Relaxed structures: amorphous C58H20N12Si10 at 2.322 g/cm³

A learned potential made each cell by melting and quenching, and DFT then relaxed it at 0 K.

A cell of the glass, at a fixed density (C69H24N14Si12), relaxed in r2SCAN+rVV10:
119
Lattice="9.9707 0 0 0 9.9707 0 0 0 9.9707" pbc="T T T"
C 0.635 4.058 0.015
C 3.56 2.2 0.095
C 0.182 8.316 0.068
C 8.562 0.349 0.187
C 5.695 3.251 0.17
C 8.871 8.926 0.445
C 7.291 0.611 0.622
H 1.029 0.365 0.65
H 6.816 1.583 0.659
C 6.519 9.325 0.732
C 1.475 1.34 0.783
C 2.188 6.67 0.838
C 0.837 7.358 0.845
C 7.658 8.343 0.893
H 4.403 8.704 0.861
C 4.745 5.283 1.167
C 0.39 3.568 1.322
C 5.273 3.923 1.332
H 6.581 6.565 1.302
C 7.542 7.066 1.308
C 5.191 9.228 1.381
C 3.542 2.306 1.499
C 8.683 6.371 1.738
C 0.919 2.278 1.816
H 7.402 4.785 1.853
C 8.45 5.048 1.924
C 2.345 1.589 1.97
C 9.317 3.967 2.138
C 2.853 6.442 2.129
C 9.935 7.145 2.053
C 4.397 3.148 2.171
C 4.232 6.009 2.304
H 9.59 8.146 2.345
C 4.914 9.805 2.579
C 0.022 1.944 2.896
H 6.978 0.318 3.032
C 2.467 0.568 3.023
C 9.088 2.948 3.106
H 6.613 3.943 3.065
H 4.212 3.398 3.214
H 0.615 5.494 3.211
C 0.676 6.59 3.221
C 2.138 6.804 3.264
C 3.608 9.838 3.25
C 5.968 0.267 3.417
H 7.011 6.628 3.515
C 4.841 6.11 3.62
C 1.302 0.211 3.826
C 0.081 0.895 3.765
H 2.699 4.637 4.006
C 8.125 2.834 4.093
C 7.043 3.784 4.053
H 1.666 3.337 4.212
C 6.266 6.232 4.202
C 0.057 6.957 4.52
C 2.784 7.088 4.454
C 8.932 0.594 4.628
N 2.351 3.943 4.643
H 4.594 8.582 4.579
C 1.294 9.029 4.555
C 3.76 9.263 4.634
C 5.692 0.708 4.691
C 4.042 6.555 4.678
C 7.954 1.645 4.809
C 0.057 8.422 4.782
C 6.814 4.981 4.941
C 8.879 9.2 5.04
C 6.021 3.752 5.068
C 2.531 8.435 5.069
N 9.655 5.966 5.217
C 4.38 0.505 5.306
C 6.607 1.505 5.398
C 6.079 6.994 5.507
C 5.831 2.676 5.849
C 4.792 6.831 5.891
H 0.47 2.64 6.197
H 2.455 8.438 6.152
C 3.947 1.252 6.345
Si 2.352 4.073 6.328
N 7.162 7.114 6.423
Si 8.212 8.469 6.613
Si 7.46 5.407 6.698
C 4.71 2.501 6.839
N 1.293 2.781 6.778
Si 0.076 6.14 6.853
H 7.076 0.436 6.95
N 1.708 5.609 7.025
N 3.91 3.805 7.105
N 3.073 0.664 7.261
C 4.382 6.803 7.314
N 9.592 7.732 7.37
N 8.957 5.056 7.494
N 7.728 9.862 7.543
H 5.789 8.466 7.622
Si 1.694 1.495 7.812
N 6.42 4.687 7.846
Si 2.661 6.684 7.942
N 0.366 0.451 7.953
N 2.155 8.285 8.033
H 5.599 0.954 8.097
Si 4.785 5.081 8.063
C 4.896 8.063 8.085
C 5.385 2.025 8.157
Si 0.588 8.749 8.323
Si 3.495 9.307 8.297
Si 8.773 0.972 8.464
N 8.376 2.64 8.461
Si 6.752 3.197 8.64
H 2.18 3.964 8.561
Si 9.094 4.186 8.939
H 5.191 7.786 9.102
C 1.695 3.464 9.369
C 4.78 2.418 9.469
C 2.148 2.068 9.588
H 6.311 9.242 9.608
C 2.983 6.283 9.712
H 3.417 9.839 9.663
H 7.984 4.634 9.8
C 4.187 5.539 9.847

A cell of the glass, at a fixed density (C69H24N14Si12), relaxed in r2SCAN+rVV10:
119
Lattice="9.9707 0 0 0 9.9707 0 0 0 9.9707" pbc="T T T"
C 2.591 5.908 0.03
C 5.848 6.415 0.045
C 2.243 1.393 0.338
C 5.758 3.856 0.306
H 9.939 5.145 0.266
C 9.329 8.424 0.327
C 5.421 8.789 0.393
C 8.403 9.539 0.714
C 5.806 5.169 0.764
C 6.053 7.588 0.837
H 3.03 8.589 0.78
C 3.51 1.324 0.854
C 0.57 8.024 0.999
C 6.594 1.731 1.226
C 1.6 4.056 1.316
C 2.221 5.258 1.26
H 8.316 3.576 1.398
Si 4.134 9.632 1.426
C 5.633 2.876 1.469
C 4.163 2.392 1.617
C 7.687 9.672 1.925
C 6.92 0.821 2.213
C 5.984 5.193 2.179
H 2.357 5.829 2.175
C 6.631 7.493 2.168
C 0.647 8.162 2.43
C 1.156 3.277 2.453
C 8.476 3.426 2.465
H 9.004 6.505 2.476
C 5.903 3.812 2.736
C 7.472 8.466 2.712
H 0.396 9.208 2.698
C 3.599 2.968 2.771
C 9.822 2.976 2.878
C 6.395 6.293 2.914
N 4.011 9.559 3.033
N 2.237 2.67 3.143
H 6.459 0.902 3.191
C 9.449 7.209 3.175
N 1.807 7.676 3.152
C 7.375 3.578 3.296
H 9.868 0.938 3.507
C 4.463 3.852 3.477
C 8.536 8.195 3.655
Si 2.906 8.746 3.937
C 9.836 1.952 3.95
H 5.533 8.833 3.995
Si 0.863 6.611 4.24
C 3.831 4.857 4.384
C 6.666 6.305 4.354
H 4.925 1.231 4.524
N 0.929 5.015 4.522
N 8.951 9.133 4.545
Si 1.756 1.761 4.57
C 3.94 6.17 4.582
H 8.26 9.871 4.64
N 1.839 0.025 4.721
C 7.62 3.956 4.676
C 6.074 8.688 4.919
C 3.698 7.393 5.012
C 9.058 2.024 5.12
C 7.206 5.205 5.111
C 6.577 7.416 5.213
C 5.5 1.056 5.425
Si 2.195 4.55 5.448
Si 0.525 9.189 5.519
C 8.369 3.168 5.57
N 0.81 7.548 5.708
C 6.101 9.797 5.735
N 2.239 2.815 5.834
H 4.757 3.743 5.818
H 9.167 1.233 5.855
H 4.132 7.691 5.971
C 7.573 5.66 6.391
C 5.634 1.925 6.497
C 7.134 7.074 6.56
C 4.951 3.174 6.72
H 8.046 7.681 6.704
H 4.809 5.709 6.84
C 8.657 3.58 6.878
N 2.155 5.509 6.99
H 7.797 9.737 7.03
N 0.397 9.853 7.095
C 6.711 9.891 7.121
C 8.361 4.896 7.23
Si 1.228 6.943 7.238
Si 3.136 2.358 7.25
H 0.522 2.685 7.26
N 3.139 0.741 7.484
C 6.362 1.345 7.55
H 9.666 9.328 7.625
H 9.162 1.719 7.738
C 9.522 2.743 7.761
C 6.291 7.469 7.789
C 5.359 3.979 7.851
C 4.946 5.378 7.874
C 6.146 8.81 8.028
Si 1.915 9.789 8.044
C 9.556 6.802 8.305
N 2.096 8.073 8.274
Si 3.015 5.098 8.444
C 9.012 5.433 8.396
N 2.722 3.408 8.571
C 5.694 6.435 8.611
H 8.48 0.372 8.729
C 6.442 2.023 8.76
H 4.7 0.154 8.891
C 5.867 3.327 8.955
C 5.336 9.267 9.099
C 9.721 3.195 9.205
C 9.217 7.73 9.152
C 9.496 4.654 9.378
N 1.539 0.322 9.721
C 8.05 0.47 9.711
H 0.542 0.507 9.822
Si 1.565 3.037 9.798
C 7.061 1.435 9.909
H 9.125 2.597 9.903
Si 2.077 7.595 9.945

A cell of the glass, at a fixed density (C69H24N14Si12), relaxed in r2SCAN+rVV10:
119
Lattice="9.9707 0 0 0 9.9707 0 0 0 9.9707" pbc="T T T"
C 6.081 5.837 0.228
H 3.715 9.504 0.369
C 0.791 8.526 0.544
C 5.689 1.646 0.703
C 7.614 3.99 0.738
C 1.624 9.593 0.659
C 4.541 2.487 0.828
C 1.94 3.585 0.824
C 0.514 3.701 0.773
C 5.217 6.83 0.844
C 5.601 8.247 0.795
H 8.662 9.003 0.848
C 6.386 4.62 0.875
H 1.104 1.526 1.423
C 9.539 8.698 1.438
H 7.637 6.356 1.468
H 5.737 4.338 1.685
C 4.202 6.433 1.688
C 1.296 0.517 1.785
H 3.966 5.377 1.766
C 8.106 1.629 1.9
C 8.229 3.149 1.917
C 6.537 1.327 1.963
C 9.714 3.524 1.956
C 3.93 2.838 2.099
C 2.667 3.495 2.057
H 1.121 6.014 2.08
C 5.739 8.836 2.094
H 3.607 8.241 2.255
N 8.032 6.243 2.39
N 3.427 7.25 2.394
C 0.023 9.836 2.428
H 2.138 0.608 2.492
C 6.202 0.012 2.677
C 9.109 1.053 2.731
Si 9.314 7.305 2.672
N 0.903 6.662 2.83
H 5.549 8.057 2.833
C 6.17 2.53 2.922
C 0.472 3.682 3.077
C 1.888 4.086 3.126
C 7.331 3.395 3.205
C 4.785 2.687 3.313
Si 7.196 5.264 3.517
H 4.85 4.993 3.673
N 5.576 5.688 3.812
Si 2.427 6.889 3.807
C 9.613 1.699 4.071
C 2.185 4.998 4.127
N 9.068 8.109 4.19
Si 0.405 9.174 4.166
C 0.158 3.037 4.273
N 1.887 8.439 4.484
Si 6.03 9.681 4.543
C 4.237 2.9 4.56
H 3.174 3.083 4.554
H 4.005 0.798 4.712
Si 7.882 2.337 4.742
H 0.261 5.425 4.944
N 4.371 9.846 4.945
C 0.274 0.777 5.016
N 7.968 5.743 4.986
N 6.424 8.048 5.148
Si 5.338 6.637 5.239
N 3.739 7.128 5.237
N 6.843 1.046 5.32
C 1.166 4.907 5.292
Si 8.037 7.445 5.307
C 0.778 3.486 5.431
Si 3.219 8.723 5.531
N 4.757 2.961 5.842
C 1.019 1.217 6.099
N 7.559 3.246 6.196
C 1.247 2.567 6.34
H 1.687 6.621 6.347
Si 7.437 4.945 6.393
Si 6.194 2.149 6.491
N 5.742 5.475 6.586
C 1.492 5.59 6.6
H 0.838 7.798 6.629
Si 4.456 4.304 6.981
C 8.698 7.453 7.131
C 9.953 8.223 7.104
H 1.843 2.837 7.198
C 2.764 9.488 7.233
C 1.371 0.303 7.256
H 3.49 0.347 7.272
C 2.728 5.156 7.471
C 0.262 5.38 7.523
H 3.903 6.994 7.547
C 0.094 9.514 7.485
C 8.827 5.894 7.577
C 7.733 8.196 7.936
C 8.96 0.305 7.982
H 1.471 0.988 8.104
C 3.234 6.454 8.214
C 7.777 9.615 8.2
H 9.103 1.338 8.297
C 5.749 2.109 8.288
C 4.825 3.164 8.459
C 0.69 4.554 8.539
C 2.092 4.343 8.552
C 2.757 8.847 8.579
C 8.064 5.522 8.815
C 2.342 7.524 8.847
C 6.826 7.637 8.772
H 3.872 6.126 9.042
C 6.719 9.938 9.135
C 6.931 6.279 9.187
C 6.094 1.253 9.377
H 2.955 0.834 9.46
C 4.056 3.169 9.635
C 2.718 3.712 9.619
C 9.839 4.101 9.59
C 8.455 4.447 9.65
C 6.239 8.687 9.593
C 2.796 9.759 9.743
C 1.291 7.402 9.777
H 0.838 6.432 9.947
